Relaxed structures from a DFT study of these cases:
- an O vacancy near the interface of amorphous Al2O3 on amorphous InGa3Zn2O8
- an O vacancy with added 2 H near the interface of amorphous Al2O3 on amorphous InGa3Zn2O8

They can include metastable forms and reference structures, such as a clean host or a free molecule. Learned potentials proposed many of the starting structures, and made any amorphous part.

A periodic cell (Al52Ga30H2In10O157Zn20, charge +2), relaxed in r2SCAN:
271
Lattice="11 0 0 0 11 0 0 0 25.3497" pbc="T T T"
Ga 8.362 3.863 0.226
O 7.867 9.376 0.246
O 0.271 9.91 0.291
In 2.516 3.91 0.43
Zn 7.528 0.314 0.696
Zn 3.596 0.71 0.673
Ga 5.561 5.217 0.947
O 5.744 7.192 0.883
Ga 9.584 9.088 0.939
Ga 3.347 7.326 1.012
O 3.702 5.485 1.147
O 5.788 3.167 1.212
O 8.936 5.429 1.17
In 10.947 6.178 1.214
O 1.473 7.729 1.21
O 8.984 2.789 1.623
O 2.979 2.312 1.695
Zn 10.933 2.883 1.682
O 0.382 0.997 1.755
O 3.277 10.165 1.761
Zn 1.441 9.735 1.894
O 6.276 0.332 2.191
O 8.992 10.54 2.168
O 0.774 4.486 2.332
O 9.874 7.783 2.345
Ga 6.032 2.074 2.624
O 3.924 7.851 2.735
O 6.036 5.448 2.795
Zn 8.32 6.394 2.773
Ga 10.313 0.39 3.13
Ga 5.642 7.266 3.134
O 7.298 7.972 3.222
Zn 8.659 3.665 3.256
Ga 2.804 2.006 3.468
Ga 3.861 9.906 3.462
In 7.301 9.998 3.472
O 0.383 9.841 3.62
O 4.642 2.526 3.878
Zn 4.789 4.562 3.895
O 1 6.742 3.933
O 7.263 2.421 3.979
Ga 10.744 8.073 3.957
Ga 1.272 4.838 4.072
O 2.859 0.36 4.194
O 10.023 1.807 4.306
O 8.773 5.213 4.301
Zn 2.881 7.121 4.286
O 5.426 9.833 4.423
O 1.724 2.947 4.592
O 3.124 5.179 4.673
O 2.965 8.9 5.038
O 8.596 10.649 5.016
O 5.129 7.213 5.054
Zn 1.601 10.291 5.136
Ga 8.344 1.513 5.231
Ga 5.515 2.446 5.553
O 5.92 4.256 5.637
O 10.155 8.039 5.688
Zn 10.738 2.946 5.814
O 0.573 4.743 5.849
Ga 4.645 8.827 5.917
O 6.705 1.214 6.225
In 7.853 4.962 6.177
Zn 4.878 5.889 6.361
O 8.81 2.883 6.497
In 2.493 3.861 6.487
Zn 10.78 6.35 6.574
O 4.062 2.388 6.741
In 9.15 9.546 6.725
O 0.747 10.258 6.828
O 4.61 10.392 7.008
O 0.968 2.51 7.447
O 7.158 9.129 7.383
Ga 6.384 10.787 7.362
O 9.208 5.763 7.474
Zn 1.62 0.721 7.644
O 6.355 6.018 7.648
O 3.7 5.082 7.711
O 4.225 8.003 7.753
O 1.171 6.996 7.895
Ga 0.917 8.788 7.975
O 8.891 0.275 8.051
Ga 4.482 1.845 8.438
In 8.033 2.182 8.455
O 10.132 8.968 8.582
Ga 3.924 9.711 8.643
Zn 2.986 6.679 8.722
O 6.12 1.042 8.763
In 6.209 7.751 8.848
O 3.163 0.651 8.864
Ga 5.391 4.779 8.857
O 7.045 3.915 8.989
Ga 0.325 2.756 9.201
Zn 8.602 5.134 9.157
H 0.234 6.556 9.216
O 2.154 9.37 9.199
O 9.614 3.284 9.543
O 4.489 3.228 9.642
O 0.243 0.892 9.741
O 1.626 3.912 9.841
O 5.402 9.551 9.814
Ga 9.603 10.918 9.768
O 4.881 6.242 9.928
O 10.65 6.431 10.035
O 7.955 7.01 9.967
Ga 9.521 7.937 9.986
Zn 1.93 0.04 10.322
Zn 6.305 0.172 10.598
O 8.212 0.987 10.551
Ga 3.101 3.266 10.808
O 2.372 6.887 10.796
O 9.723 9.474 11.046
In 0.955 5.303 11.319
O 2.449 1.648 11.488
H 2.551 9.796 11.496
In 9.16 2.584 11.665
Ga 4.243 6.438 11.69
Zn 7.663 6.272 11.84
O 5.284 1.04 12.05
O 3.416 4.643 12.033
Ga 2.127 8.338 11.996
O 0.028 3.486 12.093
O 8.254 4.487 12.118
O 5.936 6.991 12.328
Zn 3.672 0.42 12.74
O 10.257 0.999 12.806
Ga 1.002 1.54 12.752
O 8.406 7.854 12.938
Ga 9.767 9.119 12.907
O 3.47 7.595 13.035
O 0.549 8.312 13.014
O 0.611 5.647 13.326
Ga 6.198 1.888 13.39
O 1.99 0.025 13.473
Ga 6.643 8.279 13.514
O 8.031 2.12 13.583
O 5.999 3.705 13.59
O 6.525 10.08 13.748
Al 7.846 4.106 13.813
Zn 4.13 4.168 13.752
Al 0.167 4.042 13.92
O 1.392 2.736 14.025
Al 0.676 7.067 14.325
O 9.69 10.024 14.489
Ga 9.431 0.939 14.598
O 9.519 3.997 14.594
O 7.494 5.635 14.747
Al 3.743 7.543 14.873
O 4.202 5.729 14.99
O 5.483 1.383 15.075
O 5.764 7.637 15.085
O 3.403 9.348 15.119
Al 2.026 10.48 15.156
O 2.09 6.834 15.284
Al 6.456 10.864 15.303
O 10.315 7.29 15.368
O 3.315 3.449 15.493
Al 5.881 5.808 15.603
Al 1.514 2.516 15.814
O 0.848 4.305 15.784
Al 2.546 5.147 15.843
Al 8.742 6.516 15.754
O 8.04 0.41 15.896
O 10.554 1.911 15.867
O 2.338 0.963 16.035
Al 9.962 9.005 16.015
O 0.707 9.663 16.036
O 8.269 8.245 16.098
Al 4.803 2.715 16.166
Al 9.805 3.553 16.389
O 5.851 4.139 16.44
O 5.762 9.825 16.518
Al 6.612 8.237 16.744
Al 4.101 9.386 16.77
O 9.015 5.181 16.919
O 8.125 2.874 16.965
O 4.079 7.659 16.993
O 6.732 6.387 17.154
Al 7.349 4.429 17.37
Al 8.019 1.214 17.485
O 2.635 5.306 17.589
O 4.384 1.964 17.662
O 1.621 2.595 17.749
O 2.946 10.219 17.672
Al 1.2 9.641 17.775
Al 2.755 1.048 17.924
Al 2.92 6.979 18.145
O 10.249 9.14 18.078
O 10.392 3.481 18.18
O 1.464 7.971 18.226
O 6.597 0.625 18.338
Al 1.288 4.346 18.375
O 9.433 0.827 18.474
Al 10.994 1.819 18.536
O 6.909 8.549 18.471
O 0.974 0.237 18.573
O 0.206 5.734 18.593
Al 7.325 6.848 18.936
Al 9.541 5.069 18.953
Al 10.832 7.442 18.955
O 7.579 4.801 19.085
O 9.075 6.88 19.06
Al 5.208 1.58 19.222
Al 9.53 10.262 19.346
Al 6.452 10.078 19.396
O 3.467 0.967 19.676
O 4.797 9.368 19.653
O 3.534 6.806 19.768
O 6.031 2.932 20.142
O 1.99 4.248 20.077
O 6.037 6.459 20.097
O 0.561 1.92 20.24
O 8.038 10.087 20.232
Al 1.078 0.168 20.474
Al 6.22 4.719 20.542
O 5.781 0.478 20.631
Al 4.981 7.848 20.639
O 2.196 9.755 20.599
O 9.857 4.715 20.676
O 0.261 7.513 20.675
Al 3.871 10.502 20.682
Al 3.024 5.515 20.837
O 10.53 10.337 20.762
Al 1.399 3.036 21.256
O 4.456 4.644 21.433
Al 6.643 1.829 21.493
Al 0.117 5.84 21.539
Al 1.808 8.16 21.538
O 6.317 8.599 21.632
O 1.869 6.261 21.931
O 3.675 8.165 21.903
Al 7.688 9.576 21.901
O 8.326 2.353 21.973
O 7.262 4.896 22.043
Al 8.947 4.216 22.148
O 1.093 0.423 22.27
O 2.777 2.454 22.263
O 0.496 3.989 22.392
O 4.001 10.921 22.499
Al 10.709 10.192 22.585
Al 4.21 3.408 22.683
O 9.183 9.067 22.718
O 9.863 6.038 22.78
O 7.185 0.104 22.862
O 5.702 2.472 22.857
Al 2.569 0.826 23.048
O 0.898 8.845 23.041
Al 8.527 1.366 23.462
Al 6.655 5.771 23.469
Al 9.321 7.484 23.547
Al 4.282 7.918 23.511
Al 5.461 10.79 23.544
O 5.085 6.404 23.587
O 10.031 0.487 23.877
O 9.322 3.764 23.944
Al 0.088 3.981 24.067
O 7.66 7.117 24.054
O 5.453 9.136 24.192
O 4.101 3.489 24.446
O 2.152 0.561 24.704
O 2.944 8.038 24.663
Al 5.761 2.596 24.773
O 6.7 4.564 24.835
Al 1.11 8.41 24.785
O 5.185 0.863 24.916
O 7.591 1.923 24.875
O 0.976 5.179 24.997
O 10.33 7.713 24.998
O 0.559 2.614 25.09
Al 6.663 8.186 25.095
Al 0.442 0.767 25.222

A periodic cell (Al52Ga30H2In10O157Zn20, charge +2), relaxed in r2SCAN:
271
Lattice="11 0 0 0 11 0 0 0 25.3497" pbc="T T T"
Ga 8.369 3.87 0.233
O 7.871 9.377 0.256
O 0.268 9.914 0.288
In 2.52 3.919 0.423
Zn 7.524 0.316 0.694
Zn 3.603 0.701 0.662
O 5.782 7.19 0.911
Ga 5.568 5.217 0.952
Ga 3.325 7.327 1.019
Ga 9.587 9.088 0.953
O 3.709 5.492 1.141
O 5.793 3.165 1.213
O 8.938 5.433 1.198
In 10.948 6.181 1.227
O 1.462 7.734 1.212
O 8.99 2.796 1.629
O 2.995 2.313 1.67
Zn 10.933 2.881 1.673
O 3.286 10.134 1.72
O 0.389 0.997 1.754
Zn 1.44 9.752 1.891
O 6.271 0.329 2.19
O 8.993 10.544 2.176
O 0.788 4.476 2.318
O 9.878 7.792 2.37
Ga 6.04 2.074 2.628
O 3.921 7.84 2.736
O 6.035 5.434 2.804
Zn 8.335 6.401 2.808
Ga 10.32 0.39 3.131
Ga 5.646 7.256 3.117
Zn 8.65 3.686 3.255
O 7.3 7.962 3.267
Ga 2.813 2.01 3.438
Ga 3.867 9.878 3.426
In 7.3 9.994 3.468
O 0.394 9.848 3.618
O 4.644 2.526 3.88
Zn 4.783 4.558 3.898
O 0.997 6.723 3.914
O 7.282 2.421 3.962
Ga 10.768 8.079 3.981
O 2.891 0.355 4.132
Ga 1.262 4.821 4.062
O 10.023 1.783 4.328
O 8.754 5.209 4.341
Zn 2.871 7.11 4.308
O 5.421 9.821 4.41
O 1.727 2.922 4.574
O 3.111 5.159 4.673
O 5.1 7.197 5.046
O 2.951 8.906 5.016
O 8.568 10.639 5.034
Zn 1.635 10.352 5.112
Ga 8.325 1.505 5.224
Ga 5.455 2.433 5.578
O 5.906 4.227 5.655
O 10.232 8.069 5.742
Zn 10.713 2.914 5.827
O 0.537 4.691 5.82
Ga 4.633 8.824 5.894
O 6.675 1.22 6.208
In 7.831 4.927 6.223
Zn 4.876 5.867 6.347
O 8.79 2.846 6.524
In 2.473 3.837 6.463
Zn 10.756 6.27 6.614
In 9.061 9.515 6.742
O 4.008 2.335 6.764
O 0.759 10.286 6.783
O 4.534 10.411 6.972
O 7.05 9.148 7.304
Ga 6.303 10.809 7.323
O 0.962 2.53 7.483
O 9.175 5.746 7.508
O 1.363 6.978 7.546
Zn 1.478 0.712 7.741
O 3.723 5.013 7.685
O 6.311 6.013 7.672
O 4.205 8.02 7.743
Ga 0.818 8.669 7.668
O 8.892 0.232 8.111
Ga 4.4 1.814 8.477
In 8.003 2.163 8.479
O 10.139 8.817 8.475
Zn 2.97 6.586 8.611
Ga 3.89 9.72 8.608
O 6.07 1.042 8.755
In 6.145 7.793 8.823
O 3.101 0.548 8.901
Ga 5.404 4.777 8.88
O 7.08 3.944 9.043
O 2.03 9.245 9.106
Ga 0.343 2.784 9.238
Zn 8.731 5.102 9.256
O 4.445 3.225 9.645
O 9.614 3.202 9.561
O 0.282 0.879 9.724
H 1.973 8.419 9.693
O 5.299 9.579 9.825
Ga 9.594 10.946 9.832
O 1.586 4.015 9.862
O 4.733 6.251 9.929
Ga 9.505 7.905 9.933
O 7.768 7.356 10.004
Zn 1.925 0.064 10.432
O 10.015 6.21 10.386
Zn 6.265 0.158 10.601
O 8.175 0.98 10.584
O 1.96 7.12 10.629
Ga 3.066 3.395 10.827
O 9.843 9.472 11.001
In 0.697 5.425 11.222
H 2.492 9.785 11.439
O 2.452 1.745 11.486
In 9.133 2.593 11.688
Zn 7.878 6.332 11.752
Ga 4.451 6.395 11.763
O 3.498 4.721 12.047
O 5.297 1.062 12.066
O 0.016 3.483 12.093
O 8.221 4.476 12.125
Ga 2.096 8.311 12.053
O 6.086 6.92 12.383
Ga 0.983 1.613 12.728
Zn 3.672 0.521 12.761
O 10.263 0.988 12.783
O 3.525 7.57 12.946
Ga 9.816 9.168 12.879
O 8.497 7.872 12.963
O 0.585 8.375 13.119
O 0.603 5.682 13.297
O 1.994 0.07 13.439
Ga 6.221 1.898 13.404
Ga 6.739 8.262 13.538
O 8.049 2.123 13.61
O 6.008 3.708 13.632
O 6.568 10.067 13.746
Al 7.848 4.139 13.823
Zn 4.132 4.156 13.765
Al 0.179 4.078 13.904
O 1.408 2.773 14.02
Al 0.66 7.063 14.355
O 9.699 10.044 14.484
Ga 9.438 0.946 14.597
O 9.532 4.023 14.593
O 7.51 5.651 14.773
Al 3.768 7.541 14.838
O 4.222 5.736 14.98
O 5.495 1.378 15.078
O 5.771 7.646 15.076
O 3.393 9.344 15.073
Al 2.017 10.492 15.12
O 2.117 6.836 15.245
Al 6.477 10.86 15.295
O 10.327 7.29 15.428
O 3.331 3.456 15.495
Al 5.894 5.817 15.61
Al 1.52 2.528 15.806
O 0.865 4.329 15.779
Al 2.563 5.158 15.838
Al 8.745 6.53 15.788
O 8.052 0.409 15.906
O 10.565 1.926 15.854
O 2.342 0.968 16.012
Al 9.963 9.024 16.012
O 0.711 9.68 16.026
O 8.263 8.267 16.086
Al 4.822 2.719 16.166
Al 9.812 3.563 16.384
O 5.855 4.151 16.457
O 5.758 9.835 16.506
Al 6.607 8.251 16.745
Al 4.096 9.395 16.728
O 9.021 5.183 16.936
O 8.133 2.879 16.964
O 4.087 7.672 16.979
O 6.744 6.404 17.158
Al 7.356 4.43 17.38
Al 8.027 1.219 17.488
O 2.646 5.323 17.583
O 4.391 1.968 17.658
O 1.633 2.602 17.737
O 2.957 10.226 17.652
Al 1.209 9.653 17.761
Al 2.765 1.052 17.912
Al 2.933 6.996 18.14
O 10.255 9.152 18.071
O 10.407 3.488 18.174
O 1.473 7.982 18.213
O 6.604 0.634 18.339
Al 1.298 4.356 18.367
O 9.443 0.835 18.475
Al 0.006 1.826 18.533
O 6.915 8.565 18.468
O 0.988 0.245 18.565
O 0.216 5.743 18.591
Al 9.55 5.079 18.947
Al 7.332 6.863 18.937
Al 10.842 7.454 18.946
O 7.584 4.811 19.09
O 9.083 6.893 19.051
Al 5.213 1.589 19.221
Al 9.535 10.268 19.344
Al 6.457 10.09 19.396
O 3.474 0.97 19.669
O 4.808 9.376 19.665
O 3.541 6.817 19.765
O 6.034 2.945 20.139
O 2 4.254 20.07
O 6.045 6.473 20.099
O 0.573 1.925 20.236
O 8.044 10.092 20.233
Al 1.088 0.172 20.469
Al 6.227 4.732 20.542
O 5.79 0.491 20.632
Al 4.988 7.857 20.648
O 2.207 9.759 20.598
O 9.862 4.726 20.671
O 0.269 7.525 20.666
Al 3.878 10.512 20.682
Al 3.03 5.523 20.831
O 10.539 10.343 20.757
Al 1.405 3.044 21.252
O 4.463 4.658 21.434
Al 6.648 1.846 21.49
Al 0.12 5.852 21.53
Al 1.815 8.165 21.538
O 6.322 8.602 21.648
O 1.871 6.264 21.925
O 3.68 8.161 21.912
Al 7.695 9.579 21.903
O 8.332 2.36 21.976
O 7.268 4.905 22.045
Al 8.956 4.228 22.15
O 1.102 0.427 22.265
O 2.784 2.462 22.259
O 0.494 3.991 22.389
O 4.009 10.925 22.498
Al 10.716 10.197 22.581
Al 4.217 3.417 22.682
O 9.191 9.072 22.717
O 9.869 6.051 22.773
O 7.192 0.102 22.867
O 5.709 2.483 22.856
Al 2.575 0.833 23.045
O 0.9 8.847 23.041
Al 8.528 1.363 23.46
Al 6.663 5.774 23.475
Al 9.326 7.491 23.549
Al 4.284 7.917 23.521
Al 5.468 10.785 23.544
O 5.093 6.407 23.611
O 10.037 0.491 23.87
O 9.326 3.788 23.949
Al 0.092 3.988 24.066
O 7.668 7.12 24.057
O 5.453 9.135 24.206
O 4.109 3.495 24.443
O 2.155 0.565 24.698
O 2.939 8.032 24.665
Al 5.768 2.6 24.772
O 6.708 4.567 24.841
Al 1.107 8.412 24.786
O 5.194 0.865 24.911
O 7.6 1.926 24.875
O 0.977 5.187 24.997
O 10.327 7.714 25.006
O 0.56 2.616 25.084
Al 6.67 8.184 25.102
Al 0.444 0.77 25.215

A periodic cell (Al52Ga30H2In10O157Zn20, charge +2), relaxed in r2SCAN:
271
Lattice="11 0 0 0 11 0 0 0 25.3497" pbc="T T T"
Ga 8.349 3.849 0.219
O 7.854 9.374 0.213
O 0.272 9.901 0.302
In 2.497 3.869 0.42
Zn 7.494 0.299 0.719
Zn 3.597 0.729 0.725
Ga 5.567 5.192 0.948
O 5.837 7.141 0.899
Ga 9.558 9.097 0.926
Ga 3.251 7.239 0.999
O 3.698 5.442 1.106
O 5.759 3.159 1.211
O 8.861 5.439 1.156
In 10.873 6.165 1.2
O 1.42 7.716 1.201
O 8.975 2.808 1.629
O 0.337 1.01 1.737
Zn 10.926 2.896 1.697
O 2.929 2.319 1.761
Zn 1.445 9.662 1.906
O 3.157 10.433 2.082
O 6.242 0.347 2.221
O 8.943 10.534 2.159
O 9.806 7.775 2.321
O 0.691 4.524 2.361
Ga 6.008 2.095 2.643
O 3.871 7.844 2.644
O 5.988 5.445 2.809
Zn 8.229 6.406 2.767
Ga 5.581 7.29 3.043
Ga 10.263 0.402 3.1
Zn 8.648 3.71 3.255
O 7.228 7.998 3.263
Ga 2.731 2.026 3.538
In 7.248 10.018 3.516
O 0.318 9.832 3.581
Ga 3.777 10.141 3.737
O 4.599 2.525 3.899
Zn 4.73 4.592 3.913
O 0.978 6.795 3.918
Ga 10.653 8.051 3.937
O 7.246 2.471 3.972
Ga 1.197 4.904 4.101
Zn 2.879 7.165 4.243
O 10.01 1.819 4.274
O 8.725 5.259 4.303
O 5.396 9.93 4.543
O 2.736 0.527 4.632
O 1.652 3.033 4.595
O 3.077 5.214 4.688
O 5.023 7.252 5.018
O 2.93 8.95 5.015
O 8.572 10.683 5.021
Ga 8.339 1.551 5.211
Zn 1.339 10.083 5.176
Ga 5.493 2.503 5.558
O 5.901 4.29 5.66
O 10.159 8.147 5.683
Zn 10.806 2.9 5.807
O 0.511 4.81 5.89
Ga 4.597 8.82 5.983
O 6.678 1.267 6.194
In 7.862 5.008 6.22
Zn 4.866 5.925 6.342
O 8.835 2.903 6.474
In 2.429 3.999 6.536
Zn 10.829 6.47 6.689
Zn 2.558 0.84 6.796
O 4.009 2.38 6.769
In 9.045 9.535 6.752
O 1.156 10.436 7
O 4.467 10.474 7.002
O 1.109 2.441 7.344
O 7.014 9.194 7.265
Ga 6.269 10.857 7.299
O 9.188 5.91 7.477
O 6.327 6.109 7.618
O 1.368 7.211 7.634
O 3.724 5.121 7.728
O 4.202 8.102 7.804
O 8.895 0.26 8.057
Ga 1.03 8.929 8.05
In 8.065 2.204 8.419
Ga 4.544 1.957 8.522
O 10.195 8.974 8.526
O 6.158 1.102 8.728
Zn 2.94 6.691 8.721
Ga 3.898 9.801 8.735
In 6.179 7.844 8.841
O 3.266 0.71 8.87
O 7.138 4.006 8.905
Ga 5.474 4.873 8.863
Ga 0.382 2.664 9.035
Zn 8.834 5.119 9.182
O 9.685 3.252 9.451
O 2.168 9.401 9.486
O 4.555 3.332 9.692
O 1.617 3.85 9.823
O 5.405 9.638 9.821
Ga 9.584 10.917 9.778
O 0.121 0.997 9.916
Ga 9.552 7.911 9.904
Zn 1.835 0.245 10.049
O 4.886 6.297 9.951
O 7.823 7.357 9.983
O 10.1 6.224 10.338
O 8.189 0.994 10.542
Zn 6.334 0.199 10.594
O 2.159 6.821 10.616
Ga 3.106 3.317 10.813
O 9.792 9.47 11
In 0.744 5.321 11.145
O 2.462 1.637 11.486
In 9.143 2.572 11.614
Zn 7.904 6.297 11.705
H 2.995 9.73 11.688
Ga 4.497 6.298 11.762
Ga 2.264 8.234 11.774
O 3.542 4.627 12.04
O 5.278 0.999 12.057
O 0.02 3.462 12.08
O 8.242 4.438 12.089
Zn 3.61 0.193 12.433
O 6.133 6.852 12.397
Ga 0.916 1.742 12.585
O 10.268 0.989 12.775
Ga 9.822 9.123 12.834
O 3.558 7.477 12.906
O 0.729 8.434 12.944
O 8.544 7.799 12.968
O 0.633 5.673 13.222
H 1.381 10.17 13.172
Ga 6.197 1.844 13.392
Ga 6.777 8.208 13.523
O 1.849 10.949 13.539
O 8.045 2.095 13.584
O 6.013 3.66 13.609
O 6.628 10.013 13.745
Zn 4.138 4.097 13.768
Al 7.853 4.082 13.787
Al 0.213 4.096 13.906
O 1.433 2.75 13.976
Al 0.76 7.096 14.206
O 9.758 10.008 14.435
Ga 9.468 0.931 14.563
O 9.554 4.023 14.571
O 7.526 5.599 14.753
Al 3.807 7.507 14.764
O 4.245 5.707 14.967
O 5.542 1.339 15.097
O 5.806 7.61 15.072
O 3.463 9.309 15.058
O 2.15 6.837 15.197
O 10.396 7.284 15.273
Al 2.107 10.447 15.293
Al 6.519 10.821 15.286
O 3.347 3.439 15.498
Al 5.915 5.784 15.601
O 0.897 4.327 15.731
Al 8.841 6.464 15.668
O 10.593 1.919 15.832
Al 1.545 2.533 15.769
Al 2.59 5.162 15.819
O 8.106 0.365 15.892
Al 10.002 8.975 15.938
O 2.396 1.001 15.988
O 8.336 8.181 16.073
O 0.724 9.644 16.054
Al 4.845 2.687 16.154
Al 9.821 3.538 16.366
O 5.878 4.117 16.44
O 5.818 9.785 16.505
Al 6.675 8.195 16.732
Al 4.16 9.328 16.734
O 8.155 2.859 16.945
O 9.056 5.176 16.903
O 4.119 7.624 17.006
O 6.741 6.36 17.167
Al 7.381 4.426 17.351
Al 8.056 1.195 17.468
O 2.944 10.204 17.532
O 2.649 5.304 17.57
O 4.412 1.951 17.654
O 1.645 2.588 17.725
Al 1.198 9.609 17.798
Al 2.784 1.044 17.897
Al 2.957 6.962 18.149
O 10.292 9.115 18.117
O 10.421 3.468 18.161
O 1.5 7.948 18.243
O 6.632 0.609 18.329
Al 1.316 4.335 18.366
O 9.47 0.81 18.463
Al 0.028 1.806 18.52
O 6.958 8.531 18.459
O 1.024 0.227 18.561
O 0.23 5.717 18.605
Al 7.349 6.822 18.931
Al 9.566 5.046 18.953
Al 10.849 7.426 18.965
O 7.606 4.77 19.075
O 9.097 6.852 19.076
Al 5.236 1.558 19.206
Al 9.547 10.248 19.348
Al 6.475 10.053 19.374
O 3.493 0.926 19.642
O 4.814 9.342 19.632
O 3.562 6.781 19.775
O 6.044 2.905 20.146
O 2.016 4.23 20.071
O 6.063 6.439 20.097
O 0.587 1.905 20.23
O 8.052 10.082 20.232
Al 1.105 0.157 20.474
Al 6.24 4.695 20.53
O 5.787 0.449 20.622
Al 4.996 7.826 20.636
O 2.22 9.741 20.592
O 9.876 4.682 20.679
O 0.275 7.497 20.685
Al 3.905 10.486 20.678
Al 3.043 5.495 20.843
O 10.552 10.336 20.759
Al 1.416 3.021 21.25
O 4.474 4.623 21.441
Al 6.647 1.798 21.497
Al 0.134 5.817 21.54
Al 1.82 8.146 21.536
O 6.321 8.587 21.631
O 1.886 6.244 21.933
O 3.686 8.151 21.906
Al 7.689 9.568 21.895
O 8.329 2.327 21.98
O 7.269 4.872 22.039
Al 8.949 4.189 22.144
O 2.791 2.422 22.248
O 1.11 0.407 22.277
O 0.525 3.978 22.395
O 4.014 10.902 22.504
Al 10.716 10.187 22.579
Al 4.216 3.377 22.678
O 9.189 9.059 22.704
O 9.879 6.017 22.78
O 7.181 0.086 22.867
O 5.702 2.436 22.863
O 0.9 8.836 23.036
Al 2.583 0.805 23.063
Al 8.527 1.346 23.474
Al 6.646 5.746 23.459
Al 9.318 7.47 23.522
Al 4.27 7.9 23.522
O 5.08 6.39 23.61
Al 5.461 10.767 23.563
O 10.04 0.477 23.88
O 9.329 3.743 23.943
O 7.658 7.097 24.019
Al 0.092 3.978 24.063
O 5.44 9.111 24.209
O 4.083 3.44 24.441
O 2.174 0.54 24.731
O 2.923 8.025 24.673
Al 5.756 2.577 24.774
O 6.683 4.524 24.814
Al 1.079 8.401 24.775
O 5.176 0.837 24.943
O 7.583 1.902 24.884
O 0.96 5.18 25.011
O 10.307 7.713 24.983
O 0.59 2.613 25.084
Al 6.673 8.156 25.08
Al 0.449 0.76 25.232
